Relaxed surfaces of Al9Ir9Ba2 (P4/nmm)

Miller indices refer to the conventional cell with roughly a = 4.2 Å, c = 38.6 Å. A slab's termination, or an adsorbate's site, needn't be the most stable one. Unless it was free, the lattice is the bulk crystal's, which may come from another functional.

A (203) slab (90 Al, 20 Ba and 90 Ir atoms), relaxed in r2SCAN+rVV10 with the first 86 atoms held:
200
Lattice="4.1685 0 0 0 78.2473 0 0 0 28.0104" pbc="T T F"
Ba 1.042 49.668 11.786
Ir 1.042 24.169 11.881
Al 1.042 37.625 11.948
Al 3.126 76.748 11.948
Ir 3.126 11.957 12.015
Ba 3.126 64.705 12.109
Ir 1.042 -0.001 12.19
Al 1.042 13.338 12.238
Ir 3.126 39.107 12.188
Al 3.126 52.462 12.238
Al 3.126 1.52 12.437
Al 1.042 40.644 12.437
Ir 3.126 14.914 12.494
Ir 1.042 54.001 12.488
Ba 1.042 28.437 12.572
Ir 1.042 2.972 12.672
Al 1.042 16.378 12.731
Ir 3.126 42.136 12.678
Al 3.126 55.502 12.731
Ir 3.126 68.984 12.802
Al 3.126 4.558 12.928
Al 1.042 43.682 12.928
Ir 3.126 17.887 12.975
Al 3.126 31.235 13.025
Ir 1.042 57.029 12.978
Al 1.042 70.358 13.025
Ir 1.042 5.933 13.151
Al 1.042 19.415 13.222
Al 3.126 58.538 13.222
Ir 1.042 32.781 13.275
Ir 3.126 71.944 13.281
Ba 3.126 46.479 13.381
Ir 3.126 20.915 13.465
Al 3.126 34.272 13.516
Ir 1.042 60.003 13.459
Al 1.042 73.396 13.516
Al 1.042 22.455 13.714
Al 3.126 61.578 13.714
Ba 1.042 10.211 13.844
Ir 1.042 35.809 13.765
Ir 3.126 74.917 13.763
Ir 1.042 62.959 13.938
Al 3.126 37.292 14.005
Al 1.042 76.415 14.005
Ir 3.126 50.748 14.072
Ba 3.126 25.249 14.167
Ir 1.042 38.789 14.248
Ir 3.126 77.897 14.245
Al 3.126 13.005 14.296
Al 1.042 52.129 14.296
Al 1.042 1.187 14.494
Ir 1.042 14.544 14.545
Al 3.126 40.311 14.494
Ir 3.126 53.704 14.551
Ba 1.042 67.228 14.629
Ir 3.126 2.679 14.736
Ir 1.042 41.762 14.729
Al 3.126 16.045 14.788
Al 1.042 55.169 14.788
Ir 3.126 29.527 14.859
Al 1.042 4.225 14.986
Ir 1.042 17.573 15.035
Al 3.126 43.349 14.986
Ir 3.126 56.677 15.032
Al 1.042 30.902 15.082
Al 3.126 70.025 15.082
Ir 1.042 44.723 15.208
Al 3.126 19.081 15.28
Ir 3.126 32.488 15.339
Al 1.042 58.205 15.28
Ir 1.042 71.571 15.332
Ba 3.126 7.022 15.439
Ir 1.042 20.546 15.517
Ir 3.126 59.706 15.523
Al 1.042 33.939 15.574
Al 3.126 73.063 15.574
Al 3.126 22.121 15.772
Ir 3.126 35.461 15.82
Al 1.042 61.245 15.772
Ir 1.042 74.6 15.823
Ba 1.042 49.001 15.901
Ir 1.042 23.502 15.995
Ir 3.126 11.291 16.13
Al 1.042 36.958 16.063
Al 3.126 76.082 16.063
Ba 3.126 64.039 16.224
Ir 3.126 13.093 7.885
Al 1.042 14.414 8.034
Ba 1.042 29.682 8.284
Al 1.042 17.259 8.444
Ir 3.126 15.797 8.485
Ir 3.126 70.132 8.678
Al 1.042 71.448 8.818
Ir 3.126 18.62 8.944
Al 1.042 20.075 8.911
Al 3.126 32.35 8.929
Ir 1.042 33.669 9.25
Al 3.126 35.184 9.222
Al 1.042 74.306 9.24
Ir 3.126 72.831 9.272
Ba 1.042 11.222 9.382
Ir 3.126 21.49 9.434
Al 1.042 22.864 9.598
Ir 1.042 36.55 9.724
Al 3.126 38.022 9.704
Ir 3.126 75.684 9.721
Al 1.042 77.166 9.701
Ba 3.126 25.665 9.897
Ir 3.126 51.753 9.972
Al 1.042 53.035 10.113
Ba 1.042 68.265 10.141
Ir 3.126 0.316 10.198
Al 1.042 1.794 10.198
Al 3.126 13.787 10.185
Ir 1.042 39.44 10.198
Al 3.126 40.936 10.225
Ir 1.042 15.274 10.484
Ir 3.126 54.468 10.519
Al 1.042 55.954 10.511
Ir 3.126 30.36 10.57
Ir 3.126 3.268 10.679
Al 3.126 16.794 10.69
Ir 1.042 42.377 10.687
Al 1.042 4.665 10.847
Al 3.126 43.94 10.845
Al 1.042 31.732 10.927
Ir 1.042 18.257 10.972
Ir 3.126 57.356 10.987
Al 1.042 58.842 10.981
Al 3.126 70.829 10.976
Ir 1.042 45.241 11.147
Ba 3.126 7.476 11.211
Al 3.126 19.731 11.168
Ir 3.126 33.225 11.285
Ir 1.042 72.305 11.267
Ir 1.042 21.185 11.477
Al 1.042 34.703 11.469
Ir 3.126 60.294 11.468
Al 3.126 73.833 11.472
Al 3.126 22.741 11.636
Al 1.042 61.695 11.619
Ir 3.126 36.149 11.745
Ir 1.042 75.291 11.746
Ir 3.126 38.416 16.264
Ir 1.042 77.558 16.265
Al 1.042 12.718 16.375
Al 3.126 52.011 16.392
Al 3.126 0.757 16.542
Ir 3.126 14.274 16.533
Al 1.042 39.874 16.539
Ir 1.042 53.413 16.543
Ir 1.042 2.234 16.725
Ir 3.126 41.401 16.744
Al 1.042 15.728 16.842
Ba 1.042 27.984 16.799
Ir 3.126 68.466 16.864
Ir 3.126 17.202 17.038
Al 1.042 42.878 17.035
Al 3.126 54.865 17.029
Ir 1.042 56.351 17.023
Al 3.126 3.728 17.084
Al 3.126 30.794 17.164
Al 1.042 69.767 17.166
Al 1.042 18.665 17.32
Ir 1.042 32.191 17.332
Ir 3.126 71.33 17.323
Ir 1.042 5.099 17.44
Ir 3.126 20.186 17.527
Al 3.126 57.752 17.499
Ir 1.042 59.238 17.491
Al 1.042 21.673 17.826
Al 3.126 33.665 17.812
Ir 1.042 35.143 17.812
Al 1.042 72.771 17.786
Ir 3.126 74.267 17.813
Ba 3.126 45.442 17.87
Al 3.126 60.672 17.897
Ir 1.042 61.954 18.039
Ba 1.042 9.795 18.113
Al 3.126 36.54 18.31
Ir 1.042 38.023 18.289
Al 1.042 75.685 18.307
Ir 3.126 77.157 18.287
Al 3.126 12.595 18.412
Ir 1.042 13.97 18.577
Ba 3.126 24.238 18.628
Ir 1.042 40.876 18.739
Al 1.042 0.276 18.789
Ir 3.126 1.79 18.761
Al 3.126 39.401 18.77
Al 1.042 3.109 19.082
Al 3.126 15.385 19.1
Ir 1.042 16.839 19.067
Al 3.126 42.258 19.193
Ir 1.042 43.575 19.333
Ir 1.042 19.663 19.525
Al 3.126 18.2 19.566
Ba 3.126 5.778 19.726
Al 3.126 21.046 19.976
Ir 1.042 22.366 20.125

A (113) slab (72 Al, 16 Ba and 72 Ir atoms), relaxed in r2SCAN+rVV10 with the first 60 atoms held:
160
Lattice="5.8951 0 0 2.9476 39.6201 0 0 0 27.1838" pbc="T T F"
Ir 2.948 5.036 11.582
Al 1.474 12.349 11.745
Al 4.421 12.349 11.745
Ir 2.948 32.205 11.755
Ir 5.895 32.245 11.764
Ba 5.895 6.441 11.904
Al 1.474 0.35 12.021
Al 4.421 0.35 12.021
Ir 5.895 20.124 12.013
Ir 2.948 20.16 12.021
Al 1.474 15.35 12.432
Al 4.421 15.35 12.432
Ir 2.948 35.196 12.44
Ir 5.895 35.181 12.436
Ba 2.948 9.261 12.549
Al 1.474 3.35 12.708
Al 4.421 3.35 12.708
Ir 5.895 23.043 12.681
Al 4.421 30.35 12.842
Al 7.369 30.35 12.842
Ir 5.895 10.656 12.869
Ba 2.948 24.439 13.001
Al 1.474 18.349 13.118
Al 4.421 18.349 13.118
Ir 2.948 38.139 13.114
Ir 5.895 38.123 13.11
Ir 2.948 13.54 13.529
Ir 5.895 13.575 13.537
Al 4.421 33.349 13.529
Al 7.369 33.349 13.529
Ba 5.895 27.259 13.646
Ir 2.948 1.494 13.795
Ir 5.895 1.454 13.786
Al 4.421 21.351 13.806
Al 7.369 21.351 13.806
Ir 2.948 28.663 13.968
Ir 2.948 16.53 14.214
Ir 5.895 16.511 14.21
Al 4.421 36.331 14.212
Al 7.369 36.331 14.212
Ir 5.895 4.378 14.455
Al 1.474 11.691 14.618
Al 4.421 11.691 14.618
Ir 5.895 31.548 14.628
Ir 2.948 31.587 14.637
Ba 2.948 5.783 14.777
Ir 2.948 19.466 14.886
Ir 5.895 19.502 14.894
Al 4.421 39.312 14.894
Al 7.369 39.312 14.894
Al 1.474 14.693 15.305
Al 4.421 14.693 15.305
Ir 2.948 34.523 15.31
Ir 5.895 34.538 15.313
Ba 5.895 8.603 15.423
Al 1.474 2.692 15.581
Al 4.421 2.692 15.581
Ir 2.948 22.386 15.555
Al 4.421 29.692 15.715
Al 7.369 29.692 15.715
Ba 5.894 30.414 7.053
Ba 2.947 6.317 8.135
Ir 2.948 2.906 8.231
Ir 5.895 2.955 8.231
Al 4.366 22.471 8.174
Al 7.424 22.471 8.174
Ir 2.947 30.453 8.151
Ir 2.948 17.916 8.632
Ir 5.895 17.862 8.619
Al 4.42 37.562 8.558
Al 7.37 37.562 8.558
Ir 5.895 5.676 8.923
Al 1.446 1.102 9.046
Al 4.449 1.102 9.047
Ir 2.948 32.935 8.991
Ir 5.895 32.954 9.009
Al 1.443 12.963 9.051
Al 4.452 12.963 9.051
Ir 2.947 20.719 9.162
Ir 5.895 20.861 9.182
Al 1.482 16.079 9.444
Al 4.414 16.079 9.444
Ba 5.894 9.776 9.495
Ir 2.948 35.879 9.565
Ir 5.895 35.886 9.554
Ir 2.947 23.719 9.751
Al 1.461 3.971 9.933
Al 4.434 3.971 9.933
Ba 5.895 25.1 9.934
Ir 2.948 11.325 9.987
Al 4.45 31.129 9.961
Al 7.34 31.129 9.961
Ir 2.948 38.863 10.148
Ir 5.895 38.902 10.127
Al 1.448 19.009 10.248
Al 4.447 19.009 10.248
Ba 2.948 28.086 10.317
Ir 2.948 14.313 10.593
Ir 5.895 14.257 10.608
Al 4.407 34.082 10.616
Al 7.383 34.082 10.617
Al 4.405 21.993 10.918
Al 7.385 21.993 10.918
Ir 2.947 2.105 10.97
Ir 5.895 2.135 10.981
Ir 5.895 29.381 11.041
Al 4.428 37.007 11.29
Al 7.362 37.007 11.29
Ir 2.948 17.16 11.377
Ir 5.895 17.164 11.376
Ir 2.948 9.971 15.702
Al 1.466 17.644 16.003
Al 4.429 17.644 16.003
Ir 2.948 37.478 15.957
Ir 5.895 37.487 15.959
Ir 2.948 12.92 16.347
Ir 5.895 12.899 16.341
Ba 5.895 23.65 16.327
Al 4.424 32.733 16.435
Al 7.367 32.733 16.435
Al 4.381 20.645 16.645
Al 7.409 20.645 16.645
Ba 2.947 26.469 16.612
Ir 2.948 0.712 16.735
Ir 5.895 0.765 16.718
Ir 5.895 27.974 16.841
Al 4.419 35.659 17.101
Al 7.371 35.659 17.101
Ir 2.948 15.734 17.192
Ir 5.895 15.791 17.175
Ir 2.947 3.707 17.338
Al 1.469 11.052 17.373
Al 4.426 11.052 17.373
Ir 2.947 30.878 17.562
Ir 5.895 30.923 17.591
Ir 2.948 18.788 17.704
Ba 5.895 5.272 17.833
Ir 5.895 18.777 17.76
Al 4.425 38.578 17.895
Al 7.365 38.578 17.896
Ir 2.947 33.875 18.184
Ir 5.895 33.881 18.183
Al 1.434 2.078 18.27
Al 4.461 2.078 18.27
Al 1.444 13.921 18.277
Al 4.451 13.921 18.277
Ir 5.895 9.359 18.397
Ir 5.896 21.322 18.421
Al 4.394 29.031 18.414
Al 7.396 29.03 18.415
Al 1.487 17.095 18.737
Al 4.408 17.095 18.737
Ir 2.947 36.771 18.719
Ir 5.895 36.75 18.724
Ir 2.947 12.108 19.084
Ir 5.895 12.06 19.083
Ba 2.948 8.729 19.206
Al 4.424 32.2 19.175
Al 7.367 32.2 19.175
Ba 2.949 21.257 19.638
